Relaxed crystal structures

NaOCN (R3m), relaxed in optB86b-vdW:
{"group": "R3m", "cell": {"a": 3.586, "c": 15.178}, "sites": [["Na", "3a", 0, 0, 0], ["C", "3a", 0, 0, 0.5036], ["N", "3a", 0, 0, 0.5821], ["O", "3a", 0, 0, 0.4227]]}

BeHCO (P-3m1), relaxed in optB86b-vdW:
{"group": "P-3m1", "cell": {"a": 2.634, "c": 10.565}, "sites": [["C", "2d", "1/3", "2/3", 0.0213], ["H", "2d", "1/3", "2/3", 0.1268], ["Be", "2d", "1/3", "2/3", 0.3724], ["O", "2d", "2/3", "1/3", 0.3707]]}

BeHCO (P3m1), relaxed in optB86b-vdW:
{"group": "P3m1", "cell": {"a": 2.619, "c": 8.585}, "sites": [["H", "1a", 0, 0, 0], ["C", "1a", 0, 0, 0.1312], ["C", "1b", "1/3", "2/3", 0.1822], ["O", "1b", "1/3", "2/3", 0.362], ["Be", "1c", "2/3", "1/3", 0.4408], ["O", "1c", "2/3", "1/3", 0.6193], ["Be", "1b", "1/3", "2/3", 0.7016], ["H", "1b", "1/3", "2/3", 0.8613]]}

CHPO (P3m1), relaxed in optB86b-vdW:
{"group": "P3m1", "cell": {"a": 2.98, "c": 4.691}, "sites": [["P", "1a", 0, 0, 0], ["O", "1a", 0, 0, 0.3166], ["C", "1b", "1/3", "2/3", 0.8517], ["H", "1b", "1/3", "2/3", 0.6149]]}

CHAsO (P3m1), relaxed in optB86b-vdW:
{"group": "P3m1", "cell": {"a": 3.205, "c": 4.691}, "sites": [["As", "1a", 0, 0, 0], ["O", "1a", 0, 0, 0.3494], ["C", "1b", "1/3", "2/3", 0.8468], ["H", "1b", "1/3", "2/3", 0.6107]]}

CHPO (Pmn21), relaxed in r2SCAN:
{"group": "Pmn2_1", "cell": {"a": 2.954, "b": 5.763, "c": 4.327}, "sites": [["P", "2a", 0, 0.1412, 0], ["C", "2a", 0, 0.8849, 0.7507], ["O", "2a", 0, 0.3537, 0.8113], ["H", "2a", 0, 0.722, 0.8867]]}

CHPO (Pmn21), relaxed in r2SCAN:
{"group": "Pmn2_1", "cell": {"a": 2.955, "b": 4.975, "c": 4.936}, "sites": [["P", "2a", 0, 0.1118, 0], ["C", "2a", 0, 0.0679, 0.3722], ["O", "2a", 0, 0.3965, 0.9205], ["H", "2a", 0, 0.2775, 0.4464]]}

CHAsO (Pmn21), relaxed in r2SCAN:
{"group": "Pmn2_1", "cell": {"a": 3.173, "b": 5.851, "c": 4.539}, "sites": [["As", "2a", 0, 0.1479, 0], ["C", "2a", 0, 0.8707, 0.7561], ["O", "2a", 0, 0.3643, 0.7738], ["H", "2a", 0, 0.7115, 0.8862]]}

CHAsO (Pmn21), relaxed in optB86b-vdW:
{"group": "Pmn2_1", "cell": {"a": 3.185, "b": 5.856, "c": 4.531}, "sites": [["As", "2a", 0, 0.1497, 0], ["C", "2a", 0, 0.8691, 0.7585], ["O", "2a", 0, 0.3659, 0.7694], ["H", "2a", 0, 0.7097, 0.892]]}

ScAlCO (R-3m), relaxed in optB86b-vdW:
{"group": "R-3m", "cell": {"a": 3.27, "c": 30.122}, "sites": [["Sc", "3a", 0, 0, 0], ["Sc", "3b", 0, 0, 0.5], ["O", "6c", 0, 0, 0.6998], ["Al", "6c", 0, 0, 0.7613], ["C", "6c", 0, 0, 0.1186]]}

SbHCO (Pmn21), relaxed in r2SCAN:
{"group": "Pmn2_1", "cell": {"a": 3.502, "b": 5.981, "c": 4.687}, "sites": [["Sb", "2a", 0, 0.1774, 0], ["C", "2a", 0, 0.8661, 0.7593], ["O", "2a", 0, 0.3875, 0.7138], ["H", "2a", 0, 0.7211, 0.9026]]}

CHAsO (Cmc21), relaxed in optB86b-vdW:
{"group": "Cmc2_1", "cell": {"a": 3.181, "b": 11.184, "c": 4.608}, "sites": [["As", "4a", 0, 0.3265, 0], ["C", "4a", 0, 0.1807, 0.7559], ["O", "4a", 0, 0.4352, 0.7592], ["H", "4a", 0, 0.0968, 0.8832]]}
